Relaxed point defects in HgS (F-43m)

Each is one defect in a periodic cell, named by the atoms that it adds and removes. Nearby atoms may have rearranged, and its site needn't be the most stable one. Unless it was free, the lattice is the bulk crystal's, which may come from another functional.

Cd in place of one S atom (CdHg27S26, charge -4), loosely relaxed in r2SCAN+rVV10:
54
Lattice="-8.8424 0 8.8424 0 8.8424 8.8424 -8.8424 8.8424 0" pbc="T T T"
Hg -2.822 2.888 0.094
Hg -8.039 8.39 0.424
Hg -11.615 8.837 2.926
Hg -5.894 2.936 2.963
S -10.291 10.453 4.331
S -4.397 4.47 4.352
S -7.528 7.384 4.351
Hg -5.806 6.185 5.675
Hg -3.009 2.943 5.804
Hg -8.99 8.883 5.827
Hg -11.763 5.912 5.887
Hg -0.357 5.978 5.922
Hg -14.704 8.802 5.912
Hg -8.814 2.965 6.03
Hg -5.756 11.721 5.986
S -7.26 4.635 7.133
S -4.322 7.437 7.282
S -10.314 7.357 7.429
S -13.2 10.271 7.364
S -7.403 10.267 7.364
S -10.415 13.191 7.418
Hg -6.097 2.766 8.793
Hg -8.816 5.773 8.797
Hg -5.856 8.811 8.792
Hg -14.569 5.867 8.898
Hg -3.156 5.86 8.874
Hg -11.84 8.771 8.943
Hg -8.824 11.803 8.853
Cd -8.558 2.237 9.657
S -10.378 16.104 10.216
S -7.362 7.348 10.291
S -10.33 10.309 10.341
S -4.404 10.259 10.336
S -13.371 13.121 10.303
S -7.366 13.259 10.334
S -10.096 4.301 10.458
S -13.377 7.462 10.463
Hg -15.406 9.238 11.418
Hg -11.737 5.918 11.585
Hg -5.88 5.892 11.759
Hg -8.828 8.835 11.797
Hg -9.003 14.682 11.818
Hg -11.955 11.67 11.862
Hg -16.597 11.615 12.235
S -10.435 7.457 13.231
S -13.503 10.097 13.167
S -13.179 16.215 13.221
S -7.353 10.285 13.3
S -10.382 13.099 13.291
S -15.973 13.612 13.691
Hg -11.72 9.305 14.739
S -16.097 15.95 16.061
S -13.1 13.177 16.295
S -10.039 10.149 16.415

Cd in place of one S atom (CdHg27S26, charge -2), loosely relaxed in r2SCAN+rVV10:
54
Lattice="-8.8424 0 8.8424 0 8.8424 8.8424 -8.8424 8.8424 0" pbc="T T T"
Hg -8.449 8.43 0.669
Hg -5.935 3.023 3.028
Hg -8.887 5.796 3.176
Hg -9.077 12.094 3.495
S -7.357 7.438 4.267
S -4.321 4.425 4.375
S -10.359 10.222 4.47
Hg -5.914 6.037 5.747
Hg -5.812 11.487 5.739
Hg -8.733 8.708 5.935
Hg -3.161 2.83 5.962
Hg -8.717 2.885 6.11
Hg -14.735 8.935 6.183
S -4.38 7.513 7.188
S -10.267 13.167 7.219
S -7.117 4.438 7.322
S -10.316 7.304 7.4
S -7.38 10.292 7.399
S -13.364 10.442 7.643
Hg -2.954 5.965 8.434
Hg -8.69 5.841 8.711
Hg -14.51 5.753 8.761
Hg -5.885 8.739 8.814
Hg -3.004 11.585 8.765
Hg -11.834 8.816 8.854
Hg -8.871 11.882 8.889
Cd -8.528 2.388 9.434
Hg -14.872 12.048 9.757
S -10.277 4.314 10.278
S -13.334 7.345 10.286
S -10.242 10.239 10.307
S -7.346 13.271 10.326
S -7.335 7.279 10.351
S -4.475 10.254 10.363
S -12.86 13.39 10.43
S -10.448 15.877 10.375
Hg -15.361 9.437 11.112
Hg -11.776 6.063 11.717
Hg -14.495 14.818 11.742
Hg -11.736 17.6 11.662
Hg -8.807 8.812 11.847
Hg -11.8 11.576 11.928
S -13.556 9.991 12.847
S -10.332 7.379 13.28
S -7.305 10.245 13.321
S -16.028 13.299 13.295
S -10.282 13.033 13.405
S -13.244 16.301 13.404
Hg -11.721 9.525 14.622
Hg -8.82 6.022 14.691
Hg -11.757 14.717 14.663
S -13.208 13.044 16.079
S -16.142 16.051 16.264
S -10.028 10.063 16.5

Cd in place of one S atom (CdHg27S26), loosely relaxed in r2SCAN+rVV10:
54
Lattice="-8.8424 0 8.8424 0 8.8424 8.8424 -8.8424 8.8424 0" pbc="T T T"
Hg -5.669 5.748 0.079
Hg -8.521 8.771 0.266
Hg -5.861 2.952 2.98
Hg -8.775 5.76 3.149
Hg -3.149 6.132 3.105
Hg -9.022 12.049 3.486
S -7.281 7.412 4.268
S -4.365 4.331 4.494
S -10.267 10.161 4.495
Hg -5.786 6.113 5.732
Hg -5.785 11.562 5.83
Hg -8.646 8.681 5.93
Hg -11.755 11.66 5.94
Hg -0.073 6.027 6.033
S -10.323 7.302 7.361
S -4.364 7.338 7.357
S -13.203 10.155 7.426
S -7.359 10.262 7.428
S -10.329 13.195 7.388
S -7.373 4.301 7.461
Hg -14.224 12.06 8.626
Hg -2.851 6.03 8.825
Hg -5.828 8.804 8.821
Hg -2.945 11.624 8.807
Hg -8.817 6.063 8.905
Hg -8.839 11.817 8.87
Hg -11.759 8.666 9.036
Cd -8.489 2.617 9.203
S -10.214 4.284 10.335
S -10.284 10.26 10.338
S -7.291 7.347 10.392
S -13.426 7.419 10.419
S -4.39 10.23 10.384
S -7.333 13.185 10.351
S -13.104 13.287 10.422
S -10.17 16.074 10.406
Hg -15.528 10.145 11.107
Hg -11.715 17.588 11.731
Hg -8.854 8.819 11.843
Hg -14.704 14.709 11.841
Hg -11.889 11.552 11.92
S -13.639 10.019 12.917
S -10.316 7.344 13.313
S -7.299 10.23 13.298
S -10.354 13.081 13.288
S -13.209 16.173 13.309
S -16.105 13.311 13.465
Hg -11.937 9.274 14.579
Hg -8.884 11.634 14.728
Hg -11.785 14.661 14.734
Hg -14.793 17.579 14.802
S -13.218 13.079 16.18
S -10.261 10.036 16.257
S -16.098 16.042 16.342

Cd in place of one S atom (CdHg27S26, charge +2), relaxed in r2SCAN+rVV10:
54
Lattice="-8.8424 0 8.8424 0 8.8424 8.8424 -8.8424 8.8424 0" pbc="T T T"
Hg -5.859 2.987 2.981
Hg -0.249 3.197 3.173
Hg -5.605 8.571 3.233
S -4.389 4.417 4.443
S -7.417 7.354 4.433
S -10.307 10.267 4.438
Hg -11.792 5.914 5.893
Hg -5.879 5.933 5.89
Hg -2.933 8.841 5.909
Hg -11.771 11.79 5.912
Hg -8.829 8.883 5.977
Hg -5.917 11.801 5.956
S -7.407 4.432 7.354
S -10.321 7.346 7.362
S -4.399 7.345 7.387
S -13.249 10.268 7.374
S -7.358 10.307 7.407
S -10.319 13.279 7.373
Hg -5.662 3.201 8.596
Hg -0.252 8.612 8.597
Hg -11.704 8.889 8.849
Hg -5.877 8.852 8.836
Hg -8.865 11.831 8.818
Hg -8.819 5.985 8.856
Hg -3.008 11.803 8.86
Hg -5.917 14.675 8.867
Hg -11.769 14.781 8.894
S -10.325 4.431 10.269
S -13.256 7.358 10.257
S -7.358 7.38 10.325
S -10.277 10.307 10.326
S -4.437 10.31 10.321
Cd -16.184 10.361 10.342
S -7.357 13.204 10.327
S -13.249 13.257 10.362
S -10.293 16.215 10.397
Hg -11.792 5.935 11.783
Hg -5.913 5.963 11.783
Hg -8.848 8.852 11.807
Hg -3.023 8.892 11.8
Hg -11.728 11.796 11.771
Hg -8.811 14.674 11.774
S -7.362 10.31 13.244
S -10.304 7.344 13.278
S -13.238 10.362 13.293
S -16.175 13.257 13.283
S -10.319 13.261 13.272
S -13.255 16.188 13.274
Hg -5.891 8.888 14.665
Hg -8.819 11.806 14.675
Hg -17.653 14.779 14.76
S -10.316 10.374 16.207
S -13.255 13.261 16.208
S -16.141 16.213 16.231

Cd in place of one S atom (CdHg27S26, charge -1, atomic moments summing to 0.6 μB), loosely relaxed in r2SCAN+rVV10:
54
Lattice="-8.8424 0 8.8424 0 8.8424 8.8424 -8.8424 8.8424 0" pbc="T T T"
Hg -8.429 8.605 0.485
Hg -5.91 2.981 2.995
Hg -8.8 5.843 3.138
Hg -0.234 3.22 3.45
S -7.273 7.475 4.26
S -4.383 4.414 4.421
S -10.345 10.231 4.512
Hg -5.928 6.027 5.79
Hg -5.803 11.578 5.784
Hg -8.707 8.725 5.892
Hg -8.816 2.879 6.039
Hg -3.04 2.955 5.963
Hg -14.742 8.858 6.015
S -4.403 7.409 7.295
S -10.305 13.247 7.347
S -7.201 4.384 7.362
S -10.279 7.302 7.37
S -7.379 10.303 7.392
S -13.216 10.271 7.483
Hg -2.974 5.981 8.737
Hg -8.71 5.907 8.774
Hg -5.889 8.813 8.812
Hg -2.977 11.603 8.765
Hg -14.527 5.779 8.861
Hg -11.738 8.734 8.938
Hg -8.853 11.855 8.865
Hg -14.629 11.66 9.169
Cd -8.514 2.538 9.337
S -10.282 4.332 10.303
S -10.28 10.291 10.33
S -7.344 13.249 10.337
S -7.344 7.334 10.359
S -13.327 7.387 10.357
S -4.442 10.257 10.367
S -13.101 13.274 10.39
S -10.327 16.031 10.405
Hg -15.299 9.442 11.121
Hg -11.758 17.635 11.741
Hg -11.837 6.025 11.8
Hg -8.833 8.857 11.831
Hg -14.624 14.776 11.764
Hg -11.827 11.654 11.935
S -13.501 10.059 12.965
S -10.329 7.378 13.285
S -7.325 10.266 13.318
S -10.276 13.105 13.335
S -13.231 16.209 13.343
S -16.103 13.305 13.356
Hg -11.835 9.188 14.659
Hg -11.752 14.693 14.716
Hg -8.864 6.031 14.775
S -13.214 13.096 16.143
S -16.107 16.078 16.285
S -10.142 10.062 16.374

Cd in place of one S atom (CdHg27S26, charge +1, atomic moments summing to 0.6 μB), relaxed in r2SCAN+rVV10:
54
Lattice="-8.8424 0 8.8424 0 8.8424 8.8424 -8.8424 8.8424 0" pbc="T T T"
Hg -5.704 5.756 0.082
Hg -8.636 8.623 0.21
Hg -5.876 2.972 2.971
Hg -8.763 5.753 3.144
Hg -3.214 6.196 3.101
Hg -9.052 12.038 3.514
S -7.314 7.456 4.251
S -4.372 4.363 4.478
S -10.284 10.165 4.53
Hg -5.762 6.178 5.661
Hg -5.751 11.571 5.836
Hg -11.736 11.731 5.948
Hg -8.68 8.67 5.965
S -10.309 7.275 7.386
S -4.411 7.335 7.412
S -13.162 10.167 7.398
S -7.374 10.29 7.396
S -10.313 13.26 7.384
S -7.372 4.236 7.503
Hg -14.185 12.035 8.63
Hg -2.983 11.654 8.811
Hg -8.848 11.827 8.845
Hg -8.807 5.994 8.904
Hg -5.902 8.874 8.855
Hg -11.706 14.845 8.871
Hg -11.733 8.676 9.008
Cd -8.412 2.557 9.277
S -10.184 4.222 10.323
S -10.296 10.288 10.318
S -7.348 13.205 10.34
S -7.315 7.342 10.376
S -13.453 7.47 10.378
S -4.408 10.25 10.383
S -13.117 13.279 10.44
S -10.225 16.103 10.461
Hg -15.479 9.867 11.049
Hg -8.83 8.875 11.787
Hg -14.716 14.742 11.827
Hg -11.772 17.651 11.793
Hg -11.859 11.568 11.94
S -13.547 10.029 12.989
S -10.285 7.341 13.276
S -7.307 10.251 13.283
S -10.347 13.109 13.297
S -13.214 16.158 13.314
S -16.095 13.286 13.433
Hg -11.903 8.954 14.638
Hg -8.874 11.659 14.712
Hg -11.778 14.675 14.749
Hg -8.84 6.01 14.835
Hg -14.739 17.645 14.755
S -13.232 13.114 16.188
S -10.246 10.104 16.286
S -16.073 16.101 16.304

Cd in place of one S atom (CdHg27S26, charge +2), relaxed in HSE06:
54
Lattice="-8.8424 0 8.8424 0 8.8424 8.8424 -8.8424 8.8424 0" pbc="T T T"
Hg -5.863 2.985 2.978
Hg -0.276 3.233 3.211
Hg -5.566 8.54 3.271
S -4.394 4.42 4.439
S -7.405 7.35 4.439
S -10.313 10.278 4.442
Hg -11.79 5.911 5.895
Hg -5.878 5.925 5.896
Hg -2.933 8.839 5.908
Hg -11.773 11.797 5.91
Hg -8.83 8.88 5.97
Hg -5.914 11.8 5.954
S -7.399 4.435 7.352
S -10.318 7.351 7.364
S -4.403 7.352 7.386
S -13.245 10.279 7.369
S -7.359 10.308 7.401
S -10.317 13.275 7.376
Hg -5.625 3.236 8.57
Hg -0.294 8.568 8.554
Hg -11.711 8.885 8.849
Hg -5.878 8.854 8.839
Hg -8.861 11.829 8.822
Hg -8.82 5.978 8.853
Hg -3.003 11.803 8.859
Hg -5.913 14.682 8.865
Hg -11.775 14.774 8.884
S -10.327 4.435 10.276
S -13.248 7.353 10.27
S -7.359 7.378 10.324
S -10.283 10.309 10.325
S -4.431 10.311 10.323
Cd -16.191 10.353 10.333
S -7.358 13.217 10.326
S -13.244 13.266 10.362
S -10.304 16.206 10.384
Hg -11.786 5.927 11.785
Hg -5.911 5.962 11.785
Hg -8.845 8.853 11.806
Hg -3.016 8.888 11.801
Hg -11.73 11.796 11.775
Hg -8.812 14.682 11.778
S -10.305 7.352 13.274
S -7.36 10.311 13.25
S -13.232 10.358 13.298
S -16.175 13.265 13.287
S -10.316 13.263 13.272
S -13.254 16.192 13.276
Hg -5.891 8.884 14.673
Hg -8.819 11.806 14.68
Hg -17.663 14.772 14.754
S -10.323 10.367 16.2
S -13.255 13.263 16.21
S -16.153 16.204 16.22

Cd in place of one S atom (CdHg27S26, charge +1, atomic moments summing to 0.6 μB), relaxed in HSE06:
54
Lattice="-8.8424 0 8.8424 0 8.8424 8.8424 -8.8424 8.8424 0" pbc="T T T"
Hg -5.723 5.753 0.069
Hg -8.658 8.615 0.187
Hg -5.877 2.969 2.971
Hg -8.777 5.751 3.126
Hg -3.204 6.188 3.103
Hg -9.058 12.043 3.514
S -7.348 7.416 4.298
S -4.38 4.377 4.47
S -10.295 10.184 4.528
Hg -5.759 6.17 5.672
Hg -5.775 11.595 5.853
Hg -11.744 11.735 5.942
Hg -8.698 8.683 5.967
S -10.305 7.276 7.389
S -4.41 7.334 7.408
S -13.165 10.186 7.389
S -7.371 10.281 7.398
S -10.311 13.254 7.386
S -7.387 4.216 7.528
Hg -14.182 12.042 8.626
Hg -2.984 11.655 8.818
Hg -8.845 11.821 8.846
Hg -8.805 5.99 8.904
Hg -5.896 8.866 8.854
Hg -11.702 14.839 8.865
Hg -11.729 8.69 8.989
Cd -8.413 2.547 9.277
S -10.16 4.205 10.306
S -13.405 7.429 10.342
S -10.295 10.281 10.319
S -7.35 13.2 10.339
S -7.319 7.345 10.374
S -4.409 10.249 10.38
S -13.125 13.286 10.428
S -10.235 16.11 10.449
Hg -15.441 9.83 11.088
Hg -8.835 8.869 11.793
Hg -14.716 14.742 11.826
Hg -11.77 17.649 11.794
Hg -11.839 11.592 11.916
S -13.498 10.086 13.037
S -10.29 7.339 13.278
S -7.312 10.25 13.282
S -10.339 13.117 13.302
S -13.216 16.158 13.314
S -16.108 13.292 13.421
Hg -11.88 8.946 14.659
Hg -8.868 11.661 14.711
Hg -8.846 6.003 14.838
Hg -11.778 14.678 14.75
Hg -14.739 17.644 14.758
S -13.229 13.12 16.195
S -10.255 10.134 16.277
S -16.085 16.107 16.294

Cd in place of one S atom (CdHg27S26, charge -4), relaxed in HSE06:
54
Lattice="-8.8424 0 8.8424 0 8.8424 8.8424 -8.8424 8.8424 0" pbc="T T T"
Hg -2.835 2.893 0.099
Hg -8.049 8.383 0.411
Hg -11.628 8.837 2.919
Hg -5.892 2.948 2.968
S -4.404 4.476 4.359
S -7.538 7.381 4.363
S -10.333 10.401 4.379
Hg -5.829 6.176 5.687
Hg -3.021 2.944 5.815
Hg -8.986 8.871 5.845
Hg -11.755 5.912 5.874
Hg -0.314 5.967 5.923
Hg -14.693 8.803 5.907
Hg -8.798 2.977 6.022
Hg -5.759 11.73 5.997
S -7.291 4.637 7.134
S -4.352 7.425 7.296
S -13.187 10.25 7.346
S -10.32 7.35 7.42
S -7.401 10.275 7.373
S -10.408 13.209 7.404
Hg -6.107 2.732 8.795
Hg -8.797 5.792 8.78
Hg -5.863 8.809 8.797
Hg -8.837 11.806 8.847
Hg -14.572 5.852 8.885
Hg -3.152 5.862 8.883
Hg -11.828 8.782 8.93
Cd -8.575 2.231 9.681
S -10.387 16.09 10.25
S -7.354 7.35 10.302
S -10.323 10.302 10.343
S -4.411 10.27 10.331
S -13.365 13.144 10.306
S -7.371 13.251 10.33
S -10.124 4.344 10.4
S -13.341 7.427 10.416
Hg -15.404 9.224 11.42
Hg -11.726 5.924 11.606
Hg -8.819 8.83 11.799
Hg -11.951 11.693 11.837
Hg -14.711 14.735 11.765
Hg -9 14.681 11.827
Hg -16.632 11.622 12.254
S -10.395 7.443 13.24
S -13.484 10.146 13.174
S -13.18 16.207 13.226
S -7.343 10.283 13.292
S -10.38 13.105 13.288
S -15.951 13.604 13.683
Hg -11.718 9.269 14.736
S -16.075 15.958 16.063
S -13.101 13.179 16.287
S -10.06 10.203 16.398

Cd in place of one S atom (CdHg27S26, charge -2), relaxed in HSE06:
54
Lattice="-8.8424 0 8.8424 0 8.8424 8.8424 -8.8424 8.8424 0" pbc="T T T"
Hg -8.457 8.44 0.619
Hg -5.919 2.995 3.019
Hg -8.881 5.793 3.143
Hg -0.246 3.255 3.487
S -7.383 7.403 4.306
S -4.353 4.424 4.39
S -10.357 10.239 4.48
Hg -5.904 6.028 5.761
Hg -5.844 11.528 5.754
Hg -8.755 8.721 5.928
Hg -3.144 2.851 5.956
Hg -8.712 2.907 6.065
Hg -14.74 8.909 6.15
S -4.389 7.466 7.22
S -7.167 4.451 7.327
S -10.282 13.183 7.255
S -10.312 7.3 7.403
S -7.377 10.278 7.388
S -13.323 10.388 7.585
Hg -2.939 5.959 8.488
Hg -8.716 5.853 8.733
Hg -5.877 8.748 8.801
Hg -2.99 11.616 8.793
Hg -11.823 8.81 8.859
Hg -8.87 11.866 8.879
Cd -8.477 2.384 9.403
Hg -14.845 12.059 9.726
S -10.265 4.307 10.298
S -13.292 7.312 10.273
S -7.327 7.298 10.344
S -10.251 10.241 10.311
S -7.344 13.237 10.33
S -4.455 10.243 10.353
S -12.907 13.413 10.448
S -10.423 15.915 10.381
Hg -15.341 9.38 11.12
Hg -11.78 6.045 11.741
Hg -11.732 17.613 11.679
Hg -8.803 8.812 11.836
Hg -14.526 14.849 11.779
Hg -11.79 11.602 11.887
S -13.56 10.062 12.858
S -10.311 7.365 13.264
S -7.305 10.242 13.322
S -16.068 13.307 13.316
S -10.29 13.051 13.375
S -13.217 16.274 13.398
Hg -11.743 9.466 14.606
Hg -8.819 6.024 14.711
Hg -11.75 14.698 14.686
S -13.211 13.049 16.105
S -16.132 16.051 16.267
S -10.046 10.13 16.464
Hg -14.531 14.59 17.616

Cd in place of one S atom (CdHg27S26), relaxed in HSE06:
54
Lattice="-8.8424 0 8.8424 0 8.8424 8.8424 -8.8424 8.8424 0" pbc="T T T"
Hg -5.693 5.737 0.069
Hg -8.548 8.769 0.24
Hg -5.859 2.941 2.983
Hg -8.787 5.75 3.131
Hg -3.141 6.127 3.109
Hg -9.042 12.062 3.481
S -7.323 7.363 4.321
S -4.373 4.344 4.486
S -10.278 10.183 4.495
Hg -5.78 6.106 5.743
Hg -8.669 8.689 5.933
Hg -5.814 11.593 5.851
Hg -11.758 11.671 5.937
Hg -0.067 6.022 6.038
S -10.32 7.3 7.37
S -4.38 7.323 7.378
S -13.202 10.177 7.412
S -7.358 10.252 7.422
S -10.32 13.198 7.391
S -7.385 4.282 7.481
Hg -14.223 12.067 8.618
Hg -2.839 6.024 8.825
Hg -5.834 8.803 8.827
Hg -2.955 11.625 8.817
Hg -8.817 6.05 8.904
Hg -8.836 11.807 8.869
Hg -11.758 8.681 9.017
Cd -8.49 2.606 9.203
S -10.196 4.266 10.315
S -10.283 10.25 10.34
S -7.298 7.343 10.386
S -13.376 7.371 10.375
S -4.388 10.222 10.383
S -7.333 13.17 10.354
S -13.115 13.294 10.409
S -10.178 16.08 10.403
Hg -15.482 10.163 11.129
Hg -11.71 17.584 11.737
Hg -8.85 8.811 11.843
Hg -14.706 14.71 11.839
Hg -11.864 11.582 11.888
S -13.593 10.088 12.96
S -10.304 7.329 13.304
S -7.303 10.223 13.299
S -10.344 13.089 13.295
S -13.208 16.166 13.31
S -16.121 13.313 13.446
Hg -11.924 9.251 14.599
Hg -8.871 11.636 14.722
Hg -11.781 14.663 14.74
Hg -14.787 17.576 14.803
S -10.274 10.078 16.245
S -13.216 13.089 16.19
S -16.104 16.053 16.335

Cd in place of one S atom (CdHg27S26, charge -1, atomic moments summing to 0.6 μB), relaxed in HSE06:
54
Lattice="-8.8424 0 8.8424 0 8.8424 8.8424 -8.8424 8.8424 0" pbc="T T T"
Hg -8.468 8.608 0.461
Hg -5.903 2.971 2.998
Hg -8.807 5.829 3.123
Hg -0.258 3.237 3.477
S -7.308 7.436 4.298
S -4.384 4.409 4.423
S -10.352 10.239 4.511
Hg -5.925 6.007 5.807
Hg -5.822 11.602 5.803
Hg -8.721 8.737 5.897
Hg -8.804 2.888 6.01
Hg -3.045 2.948 5.972
Hg -14.737 8.845 6.011
S -4.409 7.396 7.304
S -10.304 13.245 7.348
S -7.229 4.386 7.367
S -10.279 7.304 7.371
S -7.375 10.294 7.39
S -13.218 10.266 7.473
Hg -2.965 5.977 8.732
Hg -8.71 5.915 8.774
Hg -5.883 8.806 8.812
Hg -2.985 11.62 8.784
Hg -14.545 5.775 8.855
Hg -11.733 8.74 8.926
Hg -8.851 11.848 8.865
Hg -14.598 11.674 9.162
Cd -8.509 2.537 9.318
S -10.257 4.321 10.306
S -13.287 7.35 10.323
S -10.275 10.284 10.328
S -7.34 13.231 10.339
S -7.34 7.338 10.353
S -4.436 10.252 10.362
S -13.105 13.288 10.391
S -10.326 16.033 10.406
Hg -15.273 9.428 11.145
Hg -11.755 17.632 11.742
Hg -11.834 6.015 11.808
Hg -8.832 8.851 11.83
Hg -14.638 14.768 11.764
Hg -11.813 11.67 11.91
S -13.473 10.11 12.997
S -10.312 7.363 13.274
S -7.321 10.259 13.315
S -10.283 13.117 13.334
S -13.233 16.199 13.334
S -16.117 13.307 13.354
Hg -11.825 9.179 14.662
Hg -11.757 14.699 14.72
Hg -8.858 6.035 14.79
S -13.214 13.106 16.154
S -10.166 10.118 16.346
S -16.11 16.089 16.289
